Relaxed structures from a DFT study of Sn at the Σ7 (21-30)[0001] symmetric tilt grain boundary in hcp Ru

They can include metastable forms and reference structures, such as a clean host or a free molecule. Learned potentials proposed many of the starting structures, and made any amorphous part.

A periodic cell (Ru95Sn), relaxed in r2SCAN:
96
Lattice="10.8164 0 0 -5.4082 9.3673 0 0 0 12.787" pbc="T T T"
Sn -0.001 1.56 1.064
Ru 2.763 1.57 1.065
Ru 5.406 1.554 1.064
Ru 8.05 1.569 1.064
Ru -1.392 3.948 1.064
Ru 1.389 3.949 1.065
Ru 4.05 3.9 1.064
Ru 6.762 3.9 1.064
Ru -2.699 6.248 1.064
Ru -0.001 6.235 1.064
Ru 2.695 6.248 1.064
Ru 5.407 6.25 1.064
Ru -4.037 8.53 1.065
Ru 4.033 8.53 1.064
Ru -1.361 8.59 1.064
Ru 1.358 8.59 1.064
Ru 4.057 0.782 3.205
Ru 6.755 0.782 3.205
Ru 2.701 3.123 3.199
Ru 5.406 3.122 3.198
Ru 8.11 3.122 3.199
Ru -1.358 5.466 3.205
Ru 1.353 5.465 3.205
Ru 4.054 5.465 3.198
Ru 6.758 5.465 3.198
Ru -2.706 7.803 3.204
Ru -0.003 7.807 3.194
Ru 2.702 7.803 3.205
Ru 5.406 7.806 3.2
Ru 1.381 0.763 3.264
Ru 9.432 0.764 3.263
Ru -0.002 3.157 3.262
Ru -0.002 1.561 5.327
Ru 2.713 1.565 5.341
Ru 5.406 1.562 5.331
Ru 8.099 1.565 5.34
Ru -1.364 3.909 5.339
Ru 1.359 3.91 5.34
Ru 4.052 3.901 5.325
Ru 6.76 3.901 5.325
Ru -2.707 6.244 5.331
Ru -0.002 6.246 5.325
Ru 2.702 6.244 5.33
Ru 5.406 6.247 5.326
Ru -4.056 8.573 5.34
Ru -1.353 8.585 5.325
Ru 1.348 8.585 5.325
Ru 4.052 8.574 5.34
Ru 1.35 0.78 7.458
Ru 4.059 0.779 7.458
Ru 6.753 0.779 7.458
Ru 9.461 0.78 7.457
Ru -0.002 3.123 7.458
Ru 2.702 3.123 7.458
Ru 5.406 3.125 7.458
Ru 8.108 3.123 7.457
Ru -1.356 5.468 7.458
Ru 1.351 5.468 7.458
Ru 4.056 5.463 7.458
Ru 6.757 5.463 7.457
Ru -2.703 7.803 7.458
Ru -0.003 7.806 7.458
Ru 2.698 7.803 7.458
Ru 5.405 7.803 7.458
Ru -0.002 1.561 9.588
Ru 2.714 1.565 9.574
Ru 5.406 1.562 9.585
Ru 8.099 1.565 9.576
Ru -1.364 3.909 9.576
Ru 1.359 3.909 9.576
Ru 4.052 3.9 9.59
Ru 6.761 3.901 9.591
Ru -2.707 6.244 9.585
Ru -0.002 6.246 9.59
Ru 2.703 6.244 9.585
Ru 5.407 6.246 9.59
Ru -4.056 8.573 9.575
Ru -1.352 8.585 9.59
Ru 1.349 8.585 9.591
Ru 4.052 8.574 9.576
Ru 1.381 0.764 11.652
Ru 4.057 0.782 11.71
Ru 6.755 0.782 11.71
Ru 9.432 0.763 11.652
Ru 2.702 3.122 11.716
Ru 5.406 3.122 11.717
Ru 8.11 3.123 11.717
Ru -0.003 3.156 11.653
Ru -1.357 5.466 11.71
Ru 1.353 5.465 11.71
Ru 4.054 5.465 11.717
Ru 6.758 5.465 11.717
Ru -2.706 7.803 11.71
Ru -0.002 7.806 11.721
Ru 2.703 7.803 11.71
Ru 5.406 7.806 11.716

A periodic cell (Ru96Sn), relaxed in r2SCAN:
97
Lattice="10.8164 0 0 -5.4082 9.3673 0 0 0 12.787" pbc="T T T"
Ru 5.579 1.254 1.113
Ru 8.291 1.264 1.12
Ru -1.161 3.593 1.13
Ru 6.953 3.598 1.116
Ru -2.521 5.913 1.136
Ru 0.176 5.923 1.143
Ru 2.886 5.949 1.138
Ru 5.582 5.941 1.144
Ru -1.179 8.291 1.127
Ru 1.549 8.292 1.133
Ru 4.238 8.283 1.124
Ru 0.124 1.293 1.21
Ru 2.922 1.276 1.202
Ru 1.501 3.619 1.158
Ru 4.285 3.634 1.196
Ru -3.877 8.208 1.242
Ru 1.524 0.476 3.238
Ru 6.971 0.47 3.213
Ru 8.302 2.83 3.246
Ru 5.603 2.857 3.218
Ru 0.191 7.498 3.229
Ru 2.889 7.511 3.247
Ru 4.257 0.477 3.26
Ru 9.633 0.471 3.264
Ru 0.178 2.843 3.276
Ru 2.884 2.85 3.265
Ru -1.173 5.156 3.261
Ru 1.536 5.166 3.261
Ru 4.237 5.175 3.261
Ru 6.944 5.166 3.251
Ru -2.519 7.482 3.251
Ru 5.566 7.49 3.277
Ru 5.731 1.364 5.215
Ru 2.834 1.285 5.323
Ru -1.171 8.194 5.286
Ru 0.175 1.273 5.355
Ru 8.305 1.265 5.354
Ru -1.176 3.611 5.394
Ru 1.539 3.595 5.378
Ru 4.239 3.607 5.382
Ru 6.949 3.63 5.368
Ru 5.588 5.935 5.386
Ru -2.526 5.95 5.377
Ru 0.177 5.951 5.368
Ru 2.892 5.956 5.383
Ru -3.879 8.278 5.373
Ru 1.533 8.289 5.357
Ru 4.226 8.284 5.379
Ru 4.477 0.499 7.023
Ru 1.417 0.456 7.44
Ru 1.53 5.199 7.444
Ru 6.96 0.482 7.49
Ru 9.615 0.483 7.464
Ru 0.162 2.822 7.493
Ru 2.875 2.816 7.506
Ru 5.595 2.841 7.502
Ru 8.269 2.819 7.509
Ru -1.186 5.179 7.503
Ru 4.227 5.15 7.502
Ru 6.941 5.167 7.518
Ru -2.533 7.495 7.511
Ru 0.153 7.508 7.498
Ru 2.87 7.516 7.507
Ru 5.553 7.486 7.487
Ru 3.46 0.382 8.941
Ru 1.478 3.84 9.532
Ru -0.011 1.214 9.574
Ru 8.238 1.236 9.629
Ru -1.204 3.603 9.62
Ru 4.229 3.599 9.639
Ru 6.904 3.586 9.645
Ru 0.209 5.916 9.626
Ru 5.563 5.928 9.632
Ru 2.857 5.952 9.638
Ru -3.967 8.227 9.608
Ru 1.494 8.279 9.645
Ru 4.228 8.288 9.632
Ru 5.659 1.317 9.675
Ru -2.564 5.897 9.654
Ru -1.101 7.933 9.88
Ru 2.275 1.774 10.087
Ru 4.245 0.464 11.752
Ru 6.922 0.477 11.78
Ru 9.553 0.46 11.777
Ru 5.566 2.817 11.787
Ru 8.301 2.814 11.771
Ru 0.163 2.871 11.753
Ru -1.175 5.126 11.783
Ru 6.916 5.149 11.788
Ru 1.523 5.166 11.81
Ru 4.239 5.157 11.795
Ru -2.534 7.407 11.845
Ru 5.527 7.422 11.787
Ru 2.881 7.51 11.786
Sn 1.438 0.34 11.945
Ru 0.226 7.475 11.88
Ru 2.947 2.985 11.989

A periodic cell (Ru96), relaxed in r2SCAN:
96
Lattice="10.8164 0 0 -5.4082 9.3673 0 0 0 12.787" pbc="T T T"
Ru 0.19 1.262 1.091
Ru 2.894 1.262 1.092
Ru 5.598 1.262 1.092
Ru 8.302 1.262 1.092
Ru -1.163 3.603 1.092
Ru 1.542 3.604 1.091
Ru 4.246 3.604 1.092
Ru 6.95 3.604 1.091
Ru -2.514 5.945 1.092
Ru 0.189 5.945 1.092
Ru 2.894 5.945 1.092
Ru 5.598 5.945 1.092
Ru -3.867 8.287 1.091
Ru -1.163 8.287 1.091
Ru 1.542 8.287 1.092
Ru 4.246 8.287 1.091
Ru 1.541 0.482 3.222
Ru 4.245 0.482 3.223
Ru 6.95 0.482 3.223
Ru 9.654 0.482 3.223
Ru 0.189 2.824 3.223
Ru 2.893 2.824 3.223
Ru 5.597 2.824 3.223
Ru 8.302 2.824 3.223
Ru -1.163 5.165 3.223
Ru 1.541 5.165 3.223
Ru 4.245 5.165 3.223
Ru 6.949 5.165 3.223
Ru -2.515 7.507 3.223
Ru 0.189 7.507 3.223
Ru 2.893 7.507 3.223
Ru 5.598 7.507 3.223
Ru 0.189 1.262 5.354
Ru 2.894 1.262 5.354
Ru 5.598 1.262 5.354
Ru 8.302 1.262 5.354
Ru -1.163 3.604 5.354
Ru 1.542 3.604 5.354
Ru 4.246 3.604 5.354
Ru 6.95 3.603 5.354
Ru -2.514 5.945 5.354
Ru 0.189 5.945 5.354
Ru 2.894 5.945 5.354
Ru 5.598 5.945 5.354
Ru -3.867 8.287 5.354
Ru -1.163 8.287 5.354
Ru 1.542 8.287 5.354
Ru 4.246 8.287 5.354
Ru 1.541 0.482 7.485
Ru 4.245 0.482 7.485
Ru 6.95 0.482 7.485
Ru 9.654 0.482 7.485
Ru 0.189 2.824 7.485
Ru 2.893 2.824 7.485
Ru 5.597 2.824 7.485
Ru 8.302 2.824 7.485
Ru -1.163 5.165 7.485
Ru 1.541 5.165 7.485
Ru 4.245 5.165 7.485
Ru 6.949 5.165 7.485
Ru -2.515 7.507 7.485
Ru 0.189 7.507 7.485
Ru 2.893 7.507 7.485
Ru 5.598 7.507 7.485
Ru 0.189 1.262 9.616
Ru 2.894 1.262 9.616
Ru 5.598 1.262 9.616
Ru 8.302 1.262 9.616
Ru -1.163 3.603 9.616
Ru 1.542 3.604 9.616
Ru 4.246 3.604 9.616
Ru 6.95 3.604 9.616
Ru -2.515 5.945 9.616
Ru 0.189 5.945 9.616
Ru 2.894 5.945 9.616
Ru 5.598 5.945 9.616
Ru -3.867 8.287 9.616
Ru -1.163 8.287 9.616
Ru 1.542 8.287 9.616
Ru 4.246 8.287 9.616
Ru 1.541 0.482 11.747
Ru 4.245 0.482 11.747
Ru 6.95 0.482 11.747
Ru 9.654 0.482 11.747
Ru 0.189 2.824 11.747
Ru 2.893 2.824 11.747
Ru 5.598 2.824 11.747
Ru 8.302 2.824 11.747
Ru -1.163 5.165 11.747
Ru 1.541 5.165 11.747
Ru 4.245 5.165 11.747
Ru 6.949 5.165 11.747
Ru -2.515 7.507 11.747
Ru 0.189 7.507 11.747
Ru 2.893 7.507 11.747
Ru 5.598 7.507 11.747

A periodic cell (Ru107Sn), relaxed in r2SCAN with the first 16 atoms held:
108
Lattice="4.2623 7.1544 0 -4.2623 7.1544 0 0 0 24.4834" pbc="T T T"
Ru 1.066 2.713 0.559
Ru -1.065 4.311 0.594
Ru 1.066 9.867 0.559
Ru -1.065 11.465 0.594
Ru -3.196 7.284 0.99
Ru 1.066 7.285 0.99
Ru -1.065 8.839 1.774
Ru 3.197 8.84 1.774
Ru 1.066 2.329 22.514
Ru 1.066 9.484 22.514
Ru -1.065 6.449 23.426
Ru 3.197 6.448 23.426
Ru 1.066 4.989 23.677
Ru 1.066 12.144 23.677
Ru -1.065 8.812 23.876
Ru 3.197 8.812 23.876
Ru 1.066 4.817 2.061
Ru 1.066 11.971 2.061
Ru -1.065 6.302 2.33
Ru 3.197 6.303 2.332
Ru 1.066 2.239 3.121
Ru 1.066 9.394 3.121
Ru -1.065 3.789 3.294
Ru -1.066 10.943 3.293
Ru -3.196 6.851 3.82
Ru 1.066 6.851 3.82
Ru -1.065 8.368 4.277
Ru 3.198 8.366 4.277
Ru 1.067 4.301 4.762
Ru 1.065 11.456 4.762
Ru -1.065 5.841 5.019
Ru 3.197 5.842 5.021
Ru -3.197 8.889 5.722
Ru 1.066 8.888 5.721
Ru -1.065 3.269 5.964
Ru -1.065 10.421 5.97
Ru -3.196 6.354 6.501
Ru 1.065 6.354 6.501
Ru -1.065 7.881 6.903
Ru 3.197 7.879 6.9
Ru 1.065 3.797 7.425
Ru 1.066 10.952 7.425
Ru -1.065 5.333 7.654
Ru -1.065 12.484 7.657
Ru -3.195 8.409 8.377
Ru 1.064 8.409 8.377
Ru -1.065 2.777 8.657
Ru -1.066 9.943 8.659
Ru -3.196 5.846 9.085
Ru 1.066 5.846 9.085
Ru -1.065 7.359 9.51
Ru 3.197 7.36 9.497
Ru 1.079 3.286 10.127
Ru 1.053 10.44 10.128
Ru -1.066 4.82 10.252
Ru -1.066 11.991 10.271
Ru -3.153 7.87 11.102
Ru 1.022 7.871 11.102
Ru -1.065 2.264 11.33
Ru -1.066 9.381 11.408
Ru -3.158 5.515 11.619
Ru 1.024 5.517 11.619
Ru 1.062 2.849 12.83
Ru -1.065 4.449 12.8
Ru 1.069 10.003 12.83
Ru -1.066 11.62 12.814
Sn 3.197 7.17 12.93
Ru -1.066 7.018 13.259
Ru -3.156 5.48 14.034
Ru 1.026 5.48 14.034
Ru -1.065 9.515 14.316
Ru -1.066 2.363 14.35
Ru -3.159 7.985 14.63
Ru 1.027 7.984 14.63
Ru -1.065 4.9 15.388
Ru -1.065 12.064 15.406
Ru 1.072 3.37 15.561
Ru 1.059 10.525 15.561
Ru -1.066 7.46 16.107
Ru 3.196 7.44 16.178
Ru -3.185 5.945 16.55
Ru 1.054 5.944 16.55
Ru -1.066 2.85 17.024
Ru -1.065 10.028 17.023
Ru -3.19 8.479 17.296
Ru 1.06 8.478 17.297
Ru -1.066 5.431 18.001
Ru 3.197 5.427 18.003
Ru 1.063 3.892 18.245
Ru 1.069 11.046 18.245
Ru -1.066 7.965 18.776
Ru 3.197 7.967 18.763
Ru -3.193 6.441 19.182
Ru 1.062 6.441 19.182
Ru -1.065 3.367 19.706
Ru -1.066 10.517 19.701
Ru 1.065 1.833 19.924
Ru 1.067 8.988 19.924
Ru -1.065 5.912 20.654
Ru 3.197 5.912 20.657
Ru 1.067 4.386 20.926
Ru 1.064 11.54 20.927
Ru -1.065 8.474 21.355
Ru 3.197 8.469 21.357
Ru -3.196 6.958 21.806
Ru 1.066 6.958 21.807
Ru -1.065 3.902 22.404
Ru -1.065 11.056 22.406

A periodic cell (Ru107Sn), relaxed in r2SCAN with the first 16 atoms held:
108
Lattice="4.2623 7.1544 0 -4.2623 7.1544 0 0 0 24.4834" pbc="T T T"
Ru 1.066 2.713 0.559
Ru -1.065 4.311 0.594
Ru 1.066 9.867 0.559
Ru -1.065 11.465 0.594
Ru -3.196 7.284 0.99
Ru 1.066 7.285 0.99
Ru -1.065 8.839 1.774
Ru 3.197 8.84 1.774
Ru 1.066 2.329 22.514
Ru 1.066 9.484 22.514
Ru -1.065 6.449 23.426
Ru 3.197 6.448 23.426
Ru 1.066 4.989 23.677
Ru 1.066 12.144 23.677
Ru -1.065 8.812 23.876
Ru 3.197 8.812 23.876
Ru 1.066 4.81 2.069
Ru 1.066 11.964 2.067
Ru -1.064 6.297 2.336
Ru 3.195 6.297 2.336
Ru 1.066 2.224 3.127
Ru 1.066 9.378 3.125
Ru -1.065 3.774 3.296
Ru -1.066 10.928 3.296
Ru -3.196 6.834 3.823
Ru 1.066 6.835 3.831
Ru -1.065 8.349 4.282
Ru 3.198 8.35 4.282
Ru 1.067 4.28 4.762
Ru 1.066 11.433 4.761
Ru -1.064 5.819 5.024
Ru 3.197 5.819 5.025
Ru -3.196 8.858 5.739
Ru 1.066 8.86 5.733
Ru -1.068 3.244 5.976
Ru -1.061 10.398 5.976
Ru -3.196 6.327 6.504
Ru 1.066 6.325 6.514
Ru -1.062 7.84 6.911
Ru 3.194 7.84 6.911
Ru 1.066 3.767 7.432
Ru 1.066 10.928 7.444
Ru -1.069 5.296 7.66
Ru -1.06 12.451 7.66
Ru -3.196 8.367 8.352
Ru 1.066 8.363 8.381
Ru -1.067 2.735 8.659
Ru -1.063 9.889 8.659
Ru -3.195 5.816 9.092
Ru 1.067 5.782 9.098
Ru -1.022 7.335 9.572
Ru 3.155 7.335 9.572
Ru 1.067 3.283 10.1
Ru 1.066 10.391 10.108
Ru -1.055 4.773 10.248
Ru -1.076 11.928 10.248
Ru 1.067 7.924 11.243
Ru -1.125 2.285 11.422
Sn -3.196 7.922 11.359
Ru -1.004 9.439 11.424
Ru -3.198 5.385 11.602
Ru 1.065 5.524 11.618
Ru -1.063 4.505 12.826
Ru -1.067 11.66 12.827
Ru 1.066 3.006 12.906
Ru 1.066 10.077 12.857
Ru -1.009 7.06 13.244
Ru 3.14 7.06 13.242
Ru -3.196 5.547 14.011
Ru 1.066 5.498 14.024
Ru -1.065 2.401 14.331
Ru -1.065 9.555 14.33
Ru -3.196 8.061 14.612
Ru 1.066 8.062 14.604
Ru -1.072 4.962 15.389
Ru -1.058 12.116 15.389
Ru 1.066 3.422 15.577
Ru 1.066 10.585 15.555
Ru -1.063 7.506 16.088
Ru 3.196 7.506 16.088
Ru -3.195 5.988 16.543
Ru 1.067 5.989 16.534
Ru -1.068 2.9 17.029
Ru -1.061 10.054 17.029
Ru -3.196 8.512 17.284
Ru 1.066 8.511 17.283
Ru -1.064 5.463 17.994
Ru 3.196 5.463 17.994
Ru 1.066 3.929 18.245
Ru 1.066 11.083 18.243
Ru -1.065 7.993 18.763
Ru 3.197 7.993 18.763
Ru -3.196 6.467 19.176
Ru 1.066 6.469 19.177
Ru -1.066 3.391 19.696
Ru -1.065 10.546 19.696
Ru 1.066 1.859 19.916
Ru 1.066 9.015 19.916
Ru -1.065 5.929 20.651
Ru 3.197 5.929 20.651
Ru 1.066 4.401 20.926
Ru 1.066 11.556 20.926
Ru -1.064 8.489 21.349
Ru 3.198 8.489 21.349
Ru -3.196 6.97 21.803
Ru 1.066 6.97 21.802
Ru -1.065 3.907 22.405
Ru -1.065 11.061 22.405

A periodic cell (Ru107Sn), relaxed in r2SCAN with the first 16 atoms held:
108
Lattice="4.2623 7.1544 0 -4.2623 7.1544 0 0 0 24.4834" pbc="T T T"
Ru 1.066 2.713 0.559
Ru -1.065 4.311 0.594
Ru 1.066 9.867 0.559
Ru -1.065 11.465 0.594
Ru -3.196 7.284 0.99
Ru 1.066 7.285 0.99
Ru -1.065 8.839 1.774
Ru 3.197 8.84 1.774
Ru 1.066 2.329 22.514
Ru 1.066 9.484 22.514
Ru -1.065 6.449 23.426
Ru 3.197 6.448 23.426
Ru 1.066 4.989 23.677
Ru 1.066 12.144 23.677
Ru -1.065 8.812 23.876
Ru 3.197 8.812 23.876
Ru 1.066 4.827 2.061
Ru 1.066 11.981 2.061
Ru -1.066 6.313 2.331
Ru 3.197 6.313 2.332
Ru 1.066 2.264 3.122
Ru 1.066 9.417 3.123
Ru -1.065 3.808 3.291
Ru -1.065 10.962 3.291
Ru -3.196 6.879 3.821
Ru 1.066 6.878 3.822
Ru -1.065 8.4 4.286
Ru 3.198 8.4 4.286
Ru 1.066 4.336 4.762
Ru 1.066 11.49 4.763
Ru -1.065 5.875 5.027
Ru 3.197 5.875 5.026
Ru -3.196 8.94 5.726
Ru 1.066 8.941 5.725
Ru -1.066 3.317 5.974
Ru -1.065 10.472 5.974
Ru -3.197 6.4 6.509
Ru 1.066 6.402 6.508
Ru -1.065 7.927 6.895
Ru 3.197 7.927 6.895
Ru 1.066 3.859 7.426
Ru 1.066 11.012 7.427
Ru -1.064 5.391 7.678
Ru 3.196 5.39 7.678
Ru -3.197 8.453 8.379
Ru 1.066 8.453 8.379
Ru -1.068 2.84 8.641
Ru -1.062 9.994 8.641
Ru -3.197 5.934 9.119
Ru 1.066 5.934 9.127
Ru -1.064 7.453 9.581
Ru 3.195 7.454 9.581
Ru 1.066 3.365 10.095
Ru 1.066 10.527 10.115
Ru -1.071 4.908 10.276
Ru -1.06 12.062 10.276
Ru -3.196 8.021 11.06
Ru 1.066 8.024 11.066
Ru -1.065 2.358 11.344
Ru -1.066 9.512 11.343
Ru -3.197 5.499 11.643
Ru 1.066 5.457 11.635
Ru -1.014 7.025 12.428
Ru 3.148 7.024 12.426
Ru 1.066 2.982 12.769
Ru -1.065 4.479 12.839
Ru 1.065 10.053 12.815
Ru -1.065 11.633 12.839
Ru -3.195 5.398 14.042
Ru 1.066 5.538 14.031
Ru -1.128 2.3 14.269
Sn -3.197 7.931 14.334
Ru -1.002 9.453 14.271
Ru 1.066 7.927 14.471
Ru -1.055 4.836 15.417
Ru -1.076 11.99 15.416
Ru 1.066 3.339 15.575
Ru 1.066 10.452 15.571
Ru -1.022 7.398 16.12
Ru 3.153 7.398 16.121
Ru -3.197 5.879 16.563
Ru 1.066 5.851 16.559
Ru -1.068 2.807 17.018
Ru -1.063 9.961 17.018
Ru -3.196 8.438 17.319
Ru 1.066 8.432 17.293
Ru -1.068 5.382 18.014
Ru 3.201 5.381 18.013
Ru 1.066 3.849 18.243
Ru 1.066 11.011 18.231
Ru -1.062 7.919 18.757
Ru 3.194 7.919 18.757
Ru -3.196 6.41 19.182
Ru 1.066 6.407 19.176
Ru -1.069 3.332 19.698
Ru -1.062 10.487 19.699
Ru 1.066 1.791 19.909
Ru 1.066 8.948 19.916
Ru -1.065 5.888 20.654
Ru 3.197 5.888 20.655
Ru 1.066 4.366 20.93
Ru 1.066 11.52 20.93
Ru -1.066 8.454 21.356
Ru 3.198 8.454 21.357
Ru -3.196 6.94 21.805
Ru 1.066 6.942 21.802
Ru -1.064 3.889 22.406
Ru -1.065 11.044 22.406

A periodic cell (Ru107Sn), relaxed in r2SCAN with the first 16 atoms held:
108
Lattice="4.2623 7.1544 0 -4.2623 7.1544 0 0 0 24.4834" pbc="T T T"
Ru 1.066 2.713 0.559
Ru -1.065 4.311 0.594
Ru 1.066 9.867 0.559
Ru -1.065 11.465 0.594
Ru -3.196 7.284 0.99
Ru 1.066 7.285 0.99
Ru -1.065 8.839 1.774
Ru 3.197 8.84 1.774
Ru 1.066 2.329 22.514
Ru 1.066 9.484 22.514
Ru -1.065 6.449 23.426
Ru 3.197 6.448 23.426
Ru 1.066 4.989 23.677
Ru 1.066 12.144 23.677
Ru -1.065 8.812 23.876
Ru 3.197 8.812 23.876
Ru 1.065 4.805 2.066
Ru 1.067 11.959 2.066
Ru -1.065 6.292 2.333
Ru 3.197 6.291 2.337
Ru 1.067 2.21 3.123
Ru 1.065 9.364 3.123
Ru -1.065 3.763 3.293
Ru -1.065 10.92 3.289
Ru -3.199 6.82 3.828
Ru 1.069 6.82 3.828
Ru -1.065 8.333 4.293
Ru 3.198 8.332 4.28
Ru 1.07 4.258 4.77
Ru 1.063 11.413 4.769
Ru -1.065 5.801 5.023
Ru 3.198 5.806 5.029
Ru -3.201 8.841 5.736
Ru 1.071 8.841 5.735
Ru -1.065 3.233 5.998
Ru -1.064 10.367 5.997
Ru -3.202 6.303 6.504
Ru 1.071 6.302 6.504
Ru -1.065 7.807 6.852
Ru 3.197 7.812 6.904
Ru 1.061 3.743 7.444
Ru 1.071 10.898 7.443
Ru -1.065 5.258 7.636
Ru -1.065 12.41 7.648
Ru -3.238 8.335 8.378
Ru 1.108 8.335 8.378
Ru -1.065 2.708 8.67
Ru -1.065 9.897 8.654
Ru -3.256 5.779 9.083
Ru 1.126 5.779 9.083
Ru 3.197 7.324 9.611
Sn -1.065 7.336 9.81
Ru 1.084 3.173 10.164
Ru -1.065 4.686 10.242
Ru 1.049 10.328 10.164
Ru -1.065 11.923 10.288
Ru -3.296 7.902 11.379
Ru 1.166 7.902 11.38
Ru -1.065 2.263 11.461
Ru -1.065 9.383 11.549
Ru -3.162 5.495 11.602
Ru 1.031 5.495 11.602
Ru -1.065 4.526 12.82
Ru -1.065 11.676 12.802
Ru 1.063 2.949 12.87
Ru 1.07 10.104 12.87
Ru -1.065 7.085 13.309
Ru 3.198 7.093 13.314
Ru -3.204 5.534 14.015
Ru 1.073 5.534 14.015
Ru -1.065 2.429 14.336
Ru -1.065 9.576 14.33
Ru -3.202 8.077 14.592
Ru 1.072 8.078 14.591
Ru -1.065 4.985 15.381
Ru -1.065 12.145 15.38
Ru 1.068 3.446 15.566
Ru 1.065 10.6 15.566
Ru -1.065 7.528 16.079
Ru 3.197 7.528 16.086
Ru -3.194 6.005 16.536
Ru 1.065 6.005 16.536
Ru -1.065 2.916 17.031
Ru -1.065 10.072 17.034
Ru -3.195 8.53 17.288
Ru 1.065 8.53 17.288
Ru -1.065 5.475 17.993
Ru 3.198 5.476 17.99
Ru 1.066 3.942 18.242
Ru 1.066 11.097 18.242
Ru -1.065 8.005 18.764
Ru 3.197 8.008 18.765
Ru -3.196 6.479 19.176
Ru 1.066 6.479 19.176
Ru -1.065 3.402 19.695
Ru -1.065 10.557 19.694
Ru 1.066 1.871 19.917
Ru 1.066 9.025 19.917
Ru -1.065 5.937 20.651
Ru 3.197 5.936 20.651
Ru 1.066 4.408 20.928
Ru 1.066 11.562 20.927
Ru -1.065 8.497 21.349
Ru 3.197 8.495 21.349
Ru -3.197 6.974 21.803
Ru 1.066 6.975 21.803
Ru -1.065 3.908 22.405
Ru -1.065 11.062 22.405

A periodic cell (Ru107Sn), relaxed in r2SCAN with the first 16 atoms held:
108
Lattice="4.2623 7.1544 0 -4.2623 7.1544 0 0 0 24.4834" pbc="T T T"
Ru 1.066 2.713 0.559
Ru -1.065 4.311 0.594
Ru 1.066 9.867 0.559
Ru -1.065 11.465 0.594
Ru -3.196 7.284 0.99
Ru 1.066 7.285 0.99
Ru -1.065 8.839 1.774
Ru 3.197 8.84 1.774
Ru 1.066 2.329 22.514
Ru 1.066 9.484 22.514
Ru -1.065 6.449 23.426
Ru 3.197 6.448 23.426
Ru 1.066 4.989 23.677
Ru 1.066 12.144 23.677
Ru -1.065 8.812 23.876
Ru 3.197 8.812 23.876
Ru 1.066 4.815 2.063
Ru 1.066 11.97 2.062
Ru -1.065 6.301 2.331
Ru 3.197 6.301 2.332
Ru 1.066 2.238 3.121
Ru 1.066 9.392 3.121
Ru -1.065 3.787 3.292
Ru -1.066 10.941 3.293
Ru -3.195 6.848 3.819
Ru 1.065 6.848 3.819
Ru -1.065 8.364 4.274
Ru 3.198 8.363 4.274
Ru 1.066 4.297 4.762
Ru 1.066 11.451 4.762
Ru -1.065 5.836 5.019
Ru 3.198 5.84 5.018
Ru -3.196 8.885 5.721
Ru 1.066 8.885 5.721
Ru -1.065 3.262 5.969
Ru -1.065 10.414 5.98
Ru -3.197 6.352 6.5
Ru 1.066 6.352 6.5
Ru -1.065 7.875 6.902
Ru 3.197 7.875 6.897
Ru 1.064 3.79 7.42
Ru 1.068 10.945 7.421
Ru -1.065 12.48 7.645
Ru -1.065 5.327 7.664
Ru -3.2 8.405 8.377
Ru 1.069 8.405 8.377
Ru -1.066 2.773 8.649
Ru -1.065 9.95 8.622
Ru -3.2 5.843 9.087
Ru 1.071 5.843 9.087
Ru -1.065 7.319 9.484
Ru 3.197 7.337 9.501
Ru 1.02 3.27 10.132
Ru 1.114 10.425 10.132
Ru -1.065 4.815 10.26
Ru -1.065 12.003 10.262
Ru -3.31 7.786 11.1
Ru 1.18 7.786 11.101
Ru -1.065 2.197 11.4
Sn -1.065 9.179 11.475
Ru -3.173 5.476 11.633
Ru 1.041 5.476 11.634
Ru -1.066 4.437 12.821
Ru -1.066 11.612 12.774
Ru 1.003 2.832 12.874
Ru 1.129 9.986 12.874
Ru -1.067 6.965 13.342
Ru 3.196 6.997 13.296
Ru -3.212 5.445 14.025
Ru 1.081 5.445 14.025
Ru -1.065 2.341 14.365
Ru -1.065 9.519 14.395
Ru -3.203 8.001 14.641
Ru 1.072 8.002 14.64
Ru -1.066 4.923 15.38
Ru -1.065 12.071 15.387
Ru 1.063 3.377 15.579
Ru 1.068 10.531 15.579
Ru -1.065 7.457 16.109
Ru 3.197 7.463 16.109
Ru -3.196 5.948 16.543
Ru 1.067 5.947 16.543
Ru -1.065 2.86 17.039
Ru -1.065 10.011 17.029
Ru -3.195 8.471 17.298
Ru 1.065 8.471 17.298
Ru -1.065 5.427 18
Ru 3.197 5.431 17.996
Ru 1.067 3.894 18.249
Ru 1.065 11.048 18.249
Ru -1.066 7.964 18.782
Ru 3.197 7.963 18.779
Ru -3.196 6.443 19.179
Ru 1.066 6.443 19.179
Ru -1.065 3.368 19.704
Ru -1.065 10.523 19.704
Ru 1.066 1.838 19.926
Ru 1.066 8.993 19.926
Ru -1.065 5.914 20.649
Ru 3.197 5.913 20.65
Ru 1.066 4.386 20.927
Ru 1.066 11.541 20.927
Ru -1.065 8.472 21.356
Ru 3.197 8.471 21.357
Ru -3.196 6.957 21.805
Ru 1.066 6.957 21.805
Ru -1.065 3.902 22.41
Ru -1.065 11.057 22.409
